Relaxed structures: SrRu2SiP

In SrRu2SiP, every Sr atom was replaced by Ba, La or Eu. Each began in the structure of SrRu2SiP, and the atoms and the lattice relaxed within its symmetry.

SrRu2SiP (I4mm), relaxed in PBEsol (VASP):
{"group": "I4mm", "cell": {"a": 4.122, "c": 10.204}, "sites": [["P", "2a", 0, 0, 0.3608], ["Ru", "4b", 0, 0.5, 0.2564], ["Si", "2a", 0, 0, 0.6438], ["Sr", "2a", 0, 0, 0.0019]]}

SrRu2SiP (I4mm), relaxed in LDA (SIESTA):
{"group": "I4mm", "cell": {"a": 4.111, "c": 9.976}, "sites": [["P", "2a", 0, 0, 0.3644], ["Ru", "4b", 0, 0.5, 0.2563], ["Si", "2a", 0, 0, 0.6398], ["Sr", "2a", 0, 0, 0.0024]]}

BaRu2SiP (I4mm), relaxed in PBEsol (VASP):
{"group": "I4mm", "cell": {"a": 4.137, "c": 11.265}, "sites": [["Ba", "2a", 0, 0, 0.0001], ["P", "2a", 0, 0, 0.3471], ["Ru", "4b", 0, 0.5, 0.2568], ["Si", "2a", 0, 0, 0.6584]]}

BaRu2SiP (I4mm), relaxed in LDA (SIESTA):
{"group": "I4mm", "cell": {"a": 4.133, "c": 11.015}, "sites": [["Ba", "2a", 0, 0, 0.0008], ["P", "2a", 0, 0, 0.3499], ["Ru", "4b", 0, 0.5, 0.2565], ["Si", "2a", 0, 0, 0.6555]]}

LaRu2SiP (I4mm), relaxed in PBEsol (VASP):
{"group": "I4mm", "cell": {"a": 4.125, "c": 9.917}, "sites": [["La", "2a", 0, 0, 0.001], ["P", "2a", 0, 0, 0.3675], ["Ru", "4b", 0, 0.5, 0.2566], ["Si", "2a", 0, 0, 0.6374]]}

EuRu2SiP (I4mm), spin-polarized, relaxed in r2SCAN (VASP):
{"group": "I4mm", "cell": {"a": 4.122, "c": 9.924}, "sites": [["Eu", "2a", 0, 0, 0.0018], ["P", "2a", 0, 0, 0.366], ["Ru", "4b", 0, 0.5, 0.2563], ["Si", "2a", 0, 0, 0.6388]]}

LaRu2SiP (I4mm), held on the lattice of SrRu2SiP, relaxed in PBEsol (VASP):
{"group": "I4mm", "cell": {"a": 4.122, "c": 10.204}, "sites": [["La", "2a", 0, 0, 0.0004], ["P", "2a", 0, 0, 0.3644], ["Ru", "4b", 0, 0.5, 0.2568], ["Si", "2a", 0, 0, 0.6408]]}

LaRu2SiP (I4mm), held on the lattice of SrRu2SiP, relaxed in r2SCAN (VASP):
{"group": "I4mm", "cell": {"a": 4.142, "c": 10.526}, "sites": [["La", "2a", 0, 0, 0.9998], ["P", "2a", 0, 0, 0.3592], ["Ru", "4b", 0, 0.5, 0.2566], ["Si", "2a", 0, 0, 0.6471]]}
